Relaxed structures from a DFT study of a vacancy of N at the 180° domain wall on (10-10) in wurtzite AlN

They can include metastable forms and reference structures, such as a clean host or a free molecule. Learned potentials proposed many of the starting structures, and made any amorphous part.

The defect with the wall at one place (Al216N215, charge +1), relaxed in r2SCAN+rVV10:
431
Lattice="14.9181 0 0 0 12.4148 0 -0.0006 1.5534 24.2525" pbc="T T T"
N 2.708 2.242 0.937
Al 4.629 2.242 0.946
N 7.681 2.242 0.938
Al 9.601 2.243 0.947
N 12.654 2.242 0.938
Al 14.575 2.242 0.946
N 2.708 5.346 0.937
Al 4.629 5.346 0.946
N 7.681 5.346 0.938
Al 9.601 5.346 0.947
N 12.654 5.346 0.938
Al 14.574 5.346 0.946
N 2.708 8.45 0.937
Al 4.629 8.45 0.945
N 7.681 8.45 0.939
Al 9.601 8.45 0.947
N 12.654 8.45 0.938
Al 14.574 8.45 0.946
N 2.708 11.553 0.937
Al 4.629 11.553 0.946
N 7.681 11.554 0.938
Al 9.601 11.553 0.947
N 12.655 11.553 0.938
Al 14.575 11.553 0.946
N 0.239 0.691 1.812
Al 2.127 0.691 1.802
N 5.211 0.691 1.812
Al 7.099 0.691 1.802
N 10.185 0.691 1.813
Al 12.072 0.691 1.802
N 0.239 3.794 1.812
Al 2.127 3.794 1.802
N 5.211 3.794 1.812
Al 7.099 3.794 1.802
N 10.185 3.794 1.813
Al 12.072 3.794 1.802
N 0.239 6.898 1.812
Al 2.127 6.898 1.802
N 5.211 6.898 1.812
Al 7.099 6.898 1.802
N 10.184 6.898 1.813
Al 12.072 6.898 1.802
N 0.239 10.002 1.812
Al 2.127 10.002 1.802
N 5.211 10.002 1.812
Al 7.099 10.002 1.802
N 10.185 10.002 1.813
Al 12.072 10.002 1.802
N 2.718 0.691 3.601
Al 4.615 0.691 3.609
N 7.691 0.691 3.601
Al 9.587 0.691 3.609
N 12.664 0.691 3.601
Al 14.56 0.691 3.608
N 2.718 3.794 3.601
Al 4.615 3.794 3.609
N 7.691 3.794 3.601
Al 9.587 3.794 3.608
N 12.664 3.794 3.601
Al 14.56 3.794 3.608
N 2.718 6.898 3.601
Al 4.614 6.898 3.609
N 7.691 6.898 3.601
Al 9.587 6.898 3.609
N 12.664 6.898 3.601
Al 14.56 6.898 3.609
N 2.718 10.002 3.601
Al 4.615 10.002 3.609
N 7.691 10.002 3.601
Al 9.587 10.002 3.609
N 12.664 10.002 3.601
Al 14.56 10.002 3.609
N 0.232 2.243 4.498
Al 2.129 2.243 4.489
N 5.204 2.243 4.498
Al 7.101 2.243 4.489
N 10.177 2.243 4.498
Al 12.074 2.243 4.489
N 0.232 5.346 4.498
Al 2.128 5.346 4.489
N 5.204 5.346 4.498
Al 7.101 5.346 4.489
N 10.177 5.346 4.498
Al 12.073 5.346 4.489
N 0.232 8.45 4.499
N 10.177 8.45 4.498
Al 12.074 8.45 4.489
Al 2.129 8.45 4.49
N 5.204 8.45 4.499
Al 7.1 8.45 4.489
N 0.232 11.554 4.498
Al 2.129 11.554 4.489
N 5.204 11.554 4.498
Al 7.101 11.554 4.489
N 10.177 11.554 4.498
Al 12.073 11.554 4.489
N 2.725 2.243 6.287
Al 4.613 2.243 6.296
N 7.697 2.243 6.286
Al 9.585 2.243 6.295
N 12.671 2.243 6.286
Al 14.558 2.243 6.295
N 2.725 5.347 6.287
Al 4.613 5.347 6.296
N 7.697 5.347 6.286
Al 9.585 5.347 6.295
N 12.671 5.347 6.286
Al 14.558 5.347 6.296
N 2.725 8.45 6.288
Al 4.613 8.45 6.297
N 7.697 8.45 6.287
Al 9.585 8.45 6.295
N 12.671 8.45 6.286
Al 14.559 8.45 6.296
N 2.725 11.554 6.287
Al 4.613 11.554 6.297
N 7.697 11.554 6.287
Al 9.585 11.554 6.295
N 12.671 11.554 6.286
Al 14.558 11.554 6.296
Al 12.087 0.691 7.15
Al 12.087 3.795 7.15
N 0.222 0.691 7.161
Al 2.143 0.691 7.152
N 5.194 0.691 7.162
Al 7.115 0.691 7.152
N 10.167 0.691 7.16
N 0.222 3.794 7.161
Al 2.143 3.795 7.152
N 5.194 3.795 7.162
Al 7.115 3.795 7.152
N 10.167 3.795 7.16
N 0.222 6.898 7.163
Al 2.142 6.898 7.153
N 5.194 6.898 7.162
Al 7.114 6.898 7.152
N 10.167 6.898 7.16
Al 12.087 6.898 7.151
N 0.222 10.002 7.163
Al 2.143 10.002 7.153
N 5.194 10.002 7.162
Al 7.114 10.002 7.152
N 10.167 10.002 7.16
Al 12.087 10.002 7.151
Al 0.322 0.691 9.034
N 2.241 0.691 9.035
Al 5.296 0.691 9.037
N 7.215 0.691 9.034
Al 10.266 0.691 9.034
N 12.187 0.691 9.033
Al 0.322 3.795 9.034
N 2.241 3.795 9.035
Al 5.295 3.795 9.037
N 7.215 3.795 9.034
Al 10.265 3.795 9.034
N 12.186 3.795 9.032
Al 0.321 6.899 9.037
N 2.24 6.898 9.037
Al 5.294 6.899 9.038
N 7.214 6.898 9.034
Al 10.266 6.899 9.035
N 12.187 6.899 9.033
Al 0.321 10.002 9.037
N 2.24 10.003 9.037
Al 5.295 10.002 9.038
N 7.214 10.002 9.034
Al 10.266 10.002 9.035
N 12.187 10.002 9.033
Al 2.826 2.243 9.89
N 4.713 2.243 9.911
Al 7.796 2.243 9.892
N 9.685 2.243 9.907
Al 12.767 2.243 9.888
N 14.656 2.243 9.91
Al 2.824 5.346 9.894
N 4.711 5.346 9.911
Al 7.796 5.347 9.893
N 9.685 5.347 9.907
Al 12.767 5.347 9.89
N 14.656 5.344 9.912
Al 2.824 8.45 9.895
N 4.711 8.45 9.91
Al 7.796 8.45 9.894
N 9.685 8.45 9.908
Al 12.768 8.45 9.893
N 14.656 8.45 9.911
Al 2.825 11.554 9.894
N 4.711 11.555 9.911
Al 7.796 11.554 9.893
N 9.685 11.554 9.907
Al 12.767 11.553 9.891
N 14.656 11.556 9.912
Al 0.344 2.243 11.69
N 2.233 2.243 11.697
Al 5.315 2.243 11.7
N 7.21 2.243 11.697
Al 10.282 2.243 11.694
N 12.18 2.243 11.695
N 2.232 5.344 11.701
Al 5.314 5.348 11.7
N 7.209 5.346 11.697
N 12.181 5.346 11.697
Al 0.34 5.353 11.695
Al 10.283 5.35 11.696
Al 0.338 8.45 11.699
N 2.232 8.45 11.7
Al 5.313 8.451 11.699
N 7.208 8.451 11.697
Al 10.283 8.451 11.697
N 12.18 8.451 11.696
Al 0.34 11.548 11.695
N 2.232 11.557 11.701
Al 5.314 11.553 11.7
N 7.209 11.555 11.697
Al 10.283 11.551 11.696
N 12.181 11.555 11.697
Al 2.827 3.793 12.582
N 4.721 3.794 12.597
Al 7.797 3.796 12.586
N 9.7 3.795 12.592
Al 12.761 3.795 12.576
N 14.662 3.786 12.599
Al 2.824 6.899 12.589
N 4.721 6.898 12.594
Al 7.795 6.899 12.588
N 9.695 6.899 12.592
Al 12.765 6.9 12.587
N 14.665 6.896 12.596
Al 2.824 10.002 12.589
N 4.721 10.003 12.594
Al 7.795 10.002 12.588
N 9.695 10.003 12.592
Al 12.765 10.001 12.587
N 14.665 10.005 12.596
Al 2.827 13.108 12.582
N 4.721 13.107 12.597
Al 7.797 13.105 12.586
N 9.7 13.106 12.592
Al 12.761 13.106 12.576
N 14.662 13.115 12.599
Al 0.347 3.835 14.361
N 2.222 3.786 14.389
Al 5.32 3.795 14.384
N 7.217 3.794 14.385
Al 10.274 3.801 14.38
N 12.196 3.795 14.384
Al 0.339 6.905 14.382
N 2.233 6.896 14.386
Al 5.313 6.899 14.383
N 7.21 6.898 14.384
Al 10.282 6.902 14.382
N 12.182 6.898 14.384
Al 0.339 9.996 14.382
N 2.233 10.006 14.386
Al 5.313 10.002 14.383
N 7.21 10.004 14.384
Al 10.282 9.999 14.382
N 12.182 10.004 14.384
Al 0.347 13.066 14.361
N 2.221 13.115 14.389
Al 5.32 13.106 14.384
N 7.217 13.108 14.385
Al 10.274 13.1 14.38
N 12.197 13.107 14.384
Al 2.835 2.243 15.279
N 4.723 2.243 15.28
Al 7.804 2.243 15.279
N 9.713 2.244 15.28
Al 12.682 2.244 15.279
N 4.721 5.343 15.279
Al 7.799 5.349 15.28
N 9.701 5.347 15.28
N 14.663 5.338 15.285
Al 2.829 5.352 15.285
Al 12.762 5.357 15.286
Al 2.826 8.451 15.281
N 4.722 8.451 15.279
Al 7.797 8.451 15.28
N 9.696 8.451 15.28
Al 12.765 8.451 15.281
N 14.665 8.451 15.283
Al 2.829 11.549 15.285
Al 12.762 11.545 15.286
N 4.721 11.558 15.279
Al 7.799 11.552 15.28
N 9.701 11.555 15.28
N 14.663 11.563 15.285
Al 0.348 2.244 17.121
N 2.222 2.244 17.061
Al 5.32 2.244 17.073
N 7.217 2.244 17.07
Al 10.274 2.244 17.081
N 12.196 2.244 17.071
N 2.234 5.347 17.071
Al 5.314 5.347 17.073
N 7.211 5.346 17.071
N 12.181 5.348 17.072
Al 0.342 5.355 17.078
Al 10.28 5.351 17.076
Al 0.338 8.451 17.076
N 2.234 8.451 17.071
Al 5.312 8.451 17.073
N 7.209 8.451 17.071
Al 10.28 8.451 17.075
N 12.18 8.451 17.071
Al 0.342 11.547 17.078
N 2.234 11.555 17.071
Al 5.314 11.554 17.073
N 7.211 11.555 17.071
Al 10.28 11.551 17.076
N 12.181 11.554 17.072
Al 2.829 3.802 17.97
N 4.721 3.792 17.964
Al 7.799 3.797 17.97
N 9.701 3.795 17.968
Al 12.763 3.806 17.974
N 14.663 3.795 17.956
Al 2.827 6.902 17.971
N 4.722 6.898 17.966
Al 7.796 6.9 17.97
N 9.695 6.899 17.968
Al 12.766 6.903 17.972
N 14.665 6.898 17.967
Al 2.827 10 17.971
N 4.722 10.004 17.966
Al 7.796 10.002 17.97
N 9.694 10.003 17.968
Al 12.766 9.999 17.972
N 14.665 10.004 17.967
Al 2.829 13.099 17.97
N 4.721 13.11 17.964
Al 7.799 13.105 17.97
N 9.701 13.107 17.968
Al 12.763 13.096 17.974
N 14.663 13.107 17.956
Al 0.336 3.797 19.771
N 2.232 3.794 19.753
Al 5.31 3.795 19.764
N 7.208 3.795 19.758
Al 10.279 3.796 19.769
N 12.181 3.795 19.758
Al 0.335 6.901 19.765
N 2.233 6.899 19.758
Al 5.309 6.899 19.764
N 7.207 6.899 19.759
Al 10.278 6.9 19.766
N 12.178 6.899 19.76
Al 0.335 10.001 19.765
N 2.233 10.003 19.758
Al 5.309 10.003 19.764
N 7.207 10.003 19.759
Al 10.278 10.002 19.766
N 12.178 10.003 19.759
Al 0.336 13.105 19.771
N 2.232 13.108 19.753
Al 5.31 13.107 19.764
N 7.208 13.107 19.758
Al 10.279 13.106 19.769
N 12.181 13.107 19.758
Al 2.827 2.244 20.652
N 4.72 2.244 20.653
Al 7.798 2.244 20.654
N 9.694 2.244 20.656
Al 12.768 2.244 20.655
N 14.665 2.244 20.65
Al 2.826 5.348 20.652
N 4.72 5.346 20.653
Al 7.797 5.348 20.654
N 9.693 5.347 20.656
Al 12.768 5.349 20.655
N 14.664 5.346 20.651
Al 2.825 8.451 20.653
N 4.719 8.451 20.654
Al 7.796 8.451 20.654
N 9.692 8.451 20.656
Al 12.768 8.451 20.655
N 14.664 8.451 20.654
Al 2.826 11.554 20.652
N 4.72 11.556 20.653
Al 7.797 11.554 20.654
N 9.693 11.555 20.656
Al 12.767 11.553 20.655
N 14.664 11.556 20.651
N 2.224 2.244 22.441
N 7.198 2.244 22.443
N 12.17 2.244 22.443
N 2.224 5.347 22.441
N 7.197 5.347 22.443
N 12.17 5.347 22.444
N 2.224 8.451 22.442
N 7.197 8.451 22.444
N 12.169 8.451 22.444
N 2.224 11.556 22.441
N 7.197 11.555 22.443
N 12.17 11.555 22.444
Al 0.337 2.244 22.459
Al 5.31 2.244 22.457
Al 10.281 2.244 22.46
Al 0.336 5.348 22.458
Al 5.309 5.347 22.457
Al 10.281 5.348 22.459
Al 0.336 8.451 22.458
Al 5.309 8.451 22.457
Al 10.281 8.451 22.459
Al 0.336 11.555 22.458
Al 5.309 11.555 22.457
Al 10.281 11.555 22.459
Al 2.808 3.796 23.314
N 4.727 3.796 23.317
Al 7.78 3.796 23.315
N 9.7 3.796 23.319
Al 12.752 3.796 23.315
N 14.672 3.796 23.316
Al 2.807 6.899 23.314
N 4.727 6.899 23.317
Al 7.779 6.9 23.315
N 9.7 6.899 23.319
Al 12.752 6.9 23.315
N 14.672 6.899 23.317
Al 2.807 10.003 23.314
N 4.726 10.004 23.317
Al 7.779 10.003 23.315
N 9.7 10.003 23.319
Al 12.752 10.003 23.315
N 14.672 10.003 23.317
Al 2.808 13.107 23.314
N 4.727 13.107 23.317
Al 7.78 13.107 23.315
N 9.7 13.107 23.319
Al 12.752 13.107 23.316
N 14.672 13.107 23.316

The defect with the wall at one place (Al216N215, charge +1), relaxed in r2SCAN+rVV10:
431
Lattice="14.9181 0 0 0 12.4148 0 -0.0006 1.5534 24.2525" pbc="T T T"
N 2.723 2.243 0.942
Al 4.644 2.243 0.944
N 7.695 2.243 0.943
Al 9.615 2.243 0.946
N 12.67 2.242 0.945
Al 14.589 2.243 0.946
N 2.722 5.346 0.942
Al 4.644 5.346 0.944
N 7.695 5.347 0.943
Al 9.615 5.346 0.946
N 12.67 5.347 0.946
Al 14.589 5.346 0.946
N 2.723 8.45 0.942
Al 4.644 8.45 0.943
Al 9.614 8.45 0.946
N 7.695 8.45 0.942
N 12.669 8.45 0.944
Al 14.588 8.45 0.944
N 2.723 11.554 0.942
Al 4.644 11.554 0.943
N 7.695 11.554 0.942
Al 9.614 11.554 0.946
N 12.669 11.554 0.944
Al 14.588 11.554 0.943
N 0.254 0.689 1.821
Al 2.143 0.692 1.8
N 5.224 0.691 1.816
Al 7.113 0.691 1.802
N 10.198 0.69 1.819
Al 12.085 0.691 1.803
N 0.254 3.795 1.819
Al 2.142 3.795 1.802
N 5.225 3.795 1.816
Al 7.114 3.795 1.803
N 10.199 3.795 1.818
Al 12.086 3.795 1.804
N 0.254 6.901 1.821
Al 2.143 6.898 1.8
N 5.224 6.898 1.816
Al 7.113 6.898 1.802
N 10.198 6.899 1.819
Al 12.085 6.899 1.803
N 0.254 10.002 1.819
Al 2.143 10.002 1.797
N 5.225 10.002 1.816
Al 7.113 10.002 1.801
N 10.197 10.002 1.819
Al 12.083 10.002 1.799
N 2.729 0.691 3.606
Al 4.627 0.694 3.605
N 7.701 0.69 3.606
Al 9.596 0.692 3.608
N 12.678 0.688 3.61
Al 14.57 0.697 3.604
N 2.73 3.795 3.605
Al 4.627 3.795 3.606
N 7.702 3.795 3.606
Al 9.598 3.795 3.608
N 12.678 3.795 3.608
Al 14.572 3.795 3.608
N 2.729 6.899 3.606
Al 4.627 6.895 3.605
N 7.701 6.899 3.606
Al 9.596 6.898 3.609
N 12.678 6.902 3.61
Al 14.57 6.893 3.604
N 2.73 10.002 3.604
Al 4.628 10.002 3.603
N 7.7 10.002 3.606
Al 9.595 10.002 3.608
N 12.677 10.002 3.606
Al 14.566 10.002 3.599
N 0.245 2.241 4.505
Al 2.145 2.244 4.496
N 5.215 2.243 4.501
Al 7.115 2.244 4.497
N 10.189 2.242 4.502
Al 12.086 2.244 4.497
N 0.245 5.349 4.505
Al 2.145 5.345 4.496
N 5.215 5.347 4.501
Al 7.115 5.346 4.497
N 10.19 5.347 4.502
Al 12.086 5.346 4.498
Al 7.113 8.45 4.495
N 0.248 8.46 4.508
Al 2.15 8.451 4.485
N 5.21 8.45 4.501
N 10.19 8.451 4.506
Al 12.083 8.452 4.491
N 0.248 11.545 4.508
Al 2.149 11.554 4.485
N 5.21 11.554 4.501
Al 7.113 11.555 4.495
N 10.19 11.553 4.506
Al 12.083 11.552 4.491
N 2.728 2.242 6.293
Al 4.629 2.246 6.291
N 7.7 2.242 6.293
Al 9.597 2.244 6.292
N 12.678 2.24 6.295
Al 14.571 2.25 6.291
N 2.728 5.348 6.293
Al 4.629 5.344 6.291
N 7.7 5.348 6.293
Al 9.598 5.346 6.292
Al 14.571 5.34 6.291
N 12.678 5.35 6.295
Al 4.636 8.445 6.289
Al 14.563 8.41 6.27
N 2.714 8.451 6.293
N 7.693 8.452 6.293
Al 9.59 8.45 6.293
N 12.689 8.459 6.298
N 12.689 11.546 6.298
N 2.714 11.554 6.293
Al 4.636 11.56 6.289
N 7.693 11.553 6.293
Al 9.59 11.555 6.293
Al 14.564 11.594 6.27
N 0.247 0.682 7.194
Al 2.148 0.701 7.194
N 5.209 0.691 7.189
Al 7.111 0.694 7.189
N 10.189 0.688 7.187
Al 12.081 0.697 7.193
N 0.245 3.795 7.191
Al 2.145 3.795 7.19
N 5.214 3.795 7.189
Al 7.114 3.795 7.189
N 10.189 3.795 7.188
Al 12.084 3.795 7.19
N 0.247 6.908 7.194
Al 2.148 6.889 7.194
N 5.209 6.899 7.189
Al 7.111 6.897 7.189
N 10.189 6.902 7.187
Al 12.081 6.894 7.193
Al 2.228 10.002 7.188
N 5.198 10.002 7.189
Al 7.107 10.002 7.188
N 10.188 10.002 7.189
Al 12.075 10.003 7.188
N 2.729 0.692 8.98
Al 4.63 0.695 8.984
N 7.699 0.691 8.979
Al 9.596 0.692 8.982
N 12.676 0.691 8.979
Al 14.568 0.699 8.987
N 2.73 3.795 8.98
Al 4.63 3.795 8.983
N 7.701 3.795 8.98
Al 9.598 3.795 8.982
N 12.676 3.795 8.98
Al 14.572 3.795 8.985
N 2.729 6.898 8.98
Al 4.63 6.895 8.984
N 7.699 6.9 8.979
Al 9.596 6.899 8.982
N 12.676 6.899 8.979
Al 14.568 6.891 8.987
N 2.714 10.002 8.979
Al 4.637 10.002 8.989
N 7.693 10.003 8.978
Al 9.59 10.003 8.982
N 12.688 10.003 8.97
Al 14.563 10.003 9.03
N 0.245 2.242 9.875
Al 2.144 2.247 9.881
N 5.216 2.243 9.877
Al 7.114 2.244 9.878
N 10.188 2.242 9.874
Al 12.083 2.246 9.879
N 0.245 5.348 9.875
Al 2.144 5.344 9.881
N 5.216 5.347 9.877
Al 7.114 5.346 9.878
N 10.188 5.348 9.874
Al 12.083 5.344 9.879
Al 2.147 8.441 9.883
Al 7.111 8.449 9.879
Al 12.081 8.444 9.878
N 0.247 8.452 9.864
N 5.209 8.451 9.877
N 10.189 8.454 9.873
N 0.248 11.554 9.865
Al 2.147 11.564 9.883
N 5.209 11.554 9.877
Al 7.111 11.556 9.879
N 10.189 11.551 9.873
Al 12.081 11.561 9.879
N 2.731 2.243 11.668
Al 4.631 2.244 11.674
N 7.703 2.243 11.668
Al 9.601 2.244 11.672
N 12.677 2.243 11.666
Al 14.575 2.245 11.674
N 2.731 5.347 11.668
Al 4.631 5.346 11.674
N 7.703 5.347 11.668
Al 9.601 5.347 11.672
N 12.677 5.347 11.666
Al 14.575 5.345 11.674
Al 4.63 8.45 11.677
Al 14.573 8.45 11.68
N 2.729 8.451 11.666
N 7.701 8.451 11.666
Al 9.6 8.451 11.672
N 12.678 8.452 11.662
N 2.729 11.554 11.666
Al 4.63 11.555 11.677
N 7.701 11.554 11.666
Al 9.6 11.554 11.672
N 12.678 11.553 11.662
Al 14.573 11.556 11.68
N 0.245 3.795 12.563
Al 2.141 3.795 12.563
N 5.217 3.795 12.565
Al 7.113 3.795 12.562
N 10.19 3.795 12.562
Al 12.084 3.795 12.561
N 0.246 6.9 12.56
Al 2.142 6.897 12.563
N 5.216 6.899 12.564
Al 7.112 6.898 12.562
N 10.19 6.9 12.562
Al 12.084 6.898 12.561
N 0.245 10.003 12.559
Al 2.141 10.003 12.564
N 5.215 10.003 12.564
Al 7.112 10.003 12.562
N 10.189 10.003 12.562
Al 12.083 10.003 12.561
N 0.246 13.105 12.56
Al 2.142 13.108 12.563
N 5.216 13.106 12.564
Al 7.112 13.107 12.562
N 10.19 13.105 12.562
Al 12.084 13.107 12.561
N 12.685 6.9 14.35
N 12.685 10.003 14.349
N 12.685 13.106 14.35
N 2.739 3.795 14.353
Al 4.628 3.795 14.367
N 7.712 3.796 14.352
Al 9.6 3.795 14.365
N 12.685 3.795 14.351
Al 14.573 3.796 14.366
N 2.739 6.899 14.352
Al 4.628 6.899 14.368
N 7.712 6.899 14.352
Al 9.599 6.899 14.365
Al 14.573 6.899 14.366
N 2.739 10.003 14.352
Al 4.627 10.003 14.368
N 7.711 10.003 14.352
Al 9.599 10.003 14.366
Al 14.572 10.003 14.367
N 2.739 13.106 14.352
Al 4.628 13.107 14.368
N 7.712 13.106 14.352
Al 9.599 13.106 14.365
Al 14.573 13.107 14.366
N 0.237 2.243 15.225
Al 2.157 2.244 15.224
N 5.209 2.244 15.227
Al 7.129 2.244 15.223
N 10.182 2.243 15.225
Al 12.101 2.244 15.222
N 0.237 5.348 15.225
Al 2.157 5.347 15.224
N 5.209 5.347 15.227
Al 7.129 5.347 15.223
N 10.182 5.348 15.226
Al 12.101 5.348 15.222
N 0.237 8.451 15.225
Al 2.157 8.451 15.224
N 5.208 8.451 15.227
Al 7.129 8.451 15.223
N 10.182 8.451 15.226
Al 12.101 8.451 15.222
N 0.237 11.555 15.225
Al 2.157 11.555 15.224
N 5.208 11.555 15.227
Al 7.129 11.555 15.223
N 10.182 11.554 15.226
Al 12.101 11.555 15.222
Al 0.335 2.244 17.107
N 2.255 2.244 17.099
Al 5.308 2.244 17.108
N 7.228 2.244 17.1
Al 10.28 2.244 17.107
N 12.201 2.244 17.098
Al 0.335 5.348 17.107
N 2.255 5.348 17.099
Al 5.308 5.348 17.108
N 7.228 5.348 17.1
Al 10.28 5.348 17.107
N 12.201 5.348 17.099
Al 0.335 8.451 17.107
N 2.255 8.451 17.099
Al 5.308 8.451 17.108
N 7.228 8.451 17.099
Al 10.28 8.451 17.107
N 12.201 8.451 17.098
Al 0.335 11.555 17.107
N 2.255 11.555 17.099
Al 5.308 11.555 17.108
N 7.228 11.555 17.099
Al 10.28 11.555 17.107
N 12.201 11.555 17.098
Al 2.837 3.796 17.963
N 4.724 3.796 17.974
Al 7.81 3.796 17.963
N 9.698 3.796 17.974
Al 12.782 3.796 17.963
N 14.67 3.796 17.973
Al 2.837 6.899 17.963
N 4.724 6.899 17.974
Al 7.81 6.899 17.963
N 9.698 6.899 17.974
Al 12.782 6.899 17.963
N 14.67 6.899 17.973
Al 2.837 10.003 17.963
N 4.724 10.003 17.974
Al 7.81 10.003 17.963
N 9.697 10.003 17.974
Al 12.782 10.003 17.963
N 14.67 10.003 17.973
Al 2.837 13.107 17.963
N 4.724 13.107 17.974
Al 7.81 13.107 17.963
N 9.698 13.107 17.974
Al 12.782 13.107 17.963
N 14.67 13.107 17.973
Al 0.348 3.796 19.77
N 2.245 3.796 19.762
Al 5.322 3.796 19.77
N 7.218 3.796 19.762
Al 10.294 3.796 19.77
N 12.191 3.796 19.762
Al 0.348 6.899 19.77
N 2.245 6.9 19.762
Al 5.322 6.899 19.77
N 7.218 6.899 19.762
Al 10.294 6.899 19.77
N 12.191 6.899 19.762
Al 0.348 10.003 19.77
N 2.245 10.003 19.762
Al 5.322 10.003 19.77
N 7.218 10.003 19.762
Al 10.294 10.003 19.77
N 12.191 10.003 19.762
Al 0.348 13.107 19.77
N 2.245 13.107 19.762
Al 5.322 13.107 19.77
N 7.218 13.107 19.762
Al 10.294 13.107 19.77
N 12.191 13.107 19.762
Al 2.835 2.244 20.65
Al 2.835 8.451 20.65
Al 2.835 11.555 20.65
N 4.731 2.244 20.659
Al 7.808 2.244 20.65
N 9.704 2.244 20.66
Al 12.78 2.244 20.651
N 14.677 2.244 20.659
Al 2.835 5.348 20.65
N 4.731 5.348 20.659
Al 7.808 5.348 20.651
N 9.705 5.348 20.66
Al 12.78 5.348 20.651
N 14.677 5.348 20.66
N 4.731 8.451 20.659
Al 7.808 8.451 20.651
N 9.704 8.451 20.66
Al 12.78 8.451 20.651
N 14.677 8.451 20.659
N 4.731 11.555 20.659
Al 7.808 11.555 20.65
N 9.704 11.555 20.66
Al 12.78 11.555 20.65
N 14.677 11.555 20.659
N 2.238 2.244 22.447
N 7.211 2.244 22.448
N 12.184 2.244 22.449
N 2.238 5.348 22.448
N 7.211 5.348 22.448
N 12.184 5.348 22.449
N 2.238 8.452 22.448
N 7.211 8.451 22.448
N 12.184 8.451 22.449
N 2.238 11.555 22.448
N 7.211 11.555 22.448
N 12.184 11.555 22.448
Al 0.35 2.244 22.457
Al 5.323 2.244 22.456
Al 10.296 2.244 22.458
Al 0.35 5.348 22.458
Al 5.323 5.348 22.457
Al 10.296 5.348 22.458
Al 0.35 8.451 22.457
Al 5.324 8.451 22.457
Al 10.296 8.451 22.458
Al 0.35 11.555 22.456
Al 5.324 11.555 22.456
Al 10.295 11.555 22.457
Al 2.821 3.796 23.312
N 4.741 3.796 23.322
Al 7.794 3.796 23.314
N 9.715 3.796 23.323
Al 12.767 3.796 23.315
N 14.687 3.796 23.324
Al 2.821 6.9 23.312
N 4.741 6.9 23.322
Al 7.794 6.9 23.314
N 9.715 6.9 23.323
Al 12.767 6.9 23.315
N 14.687 6.9 23.324
Al 2.822 10.003 23.311
N 4.741 10.003 23.321
Al 7.794 10.003 23.313
N 9.715 10.003 23.323
Al 12.766 10.003 23.313
N 14.687 10.004 23.323
Al 2.822 13.107 23.311
N 4.741 13.107 23.321
Al 7.794 13.107 23.313
N 9.714 13.107 23.323
Al 12.766 13.107 23.313
N 14.687 13.107 23.323
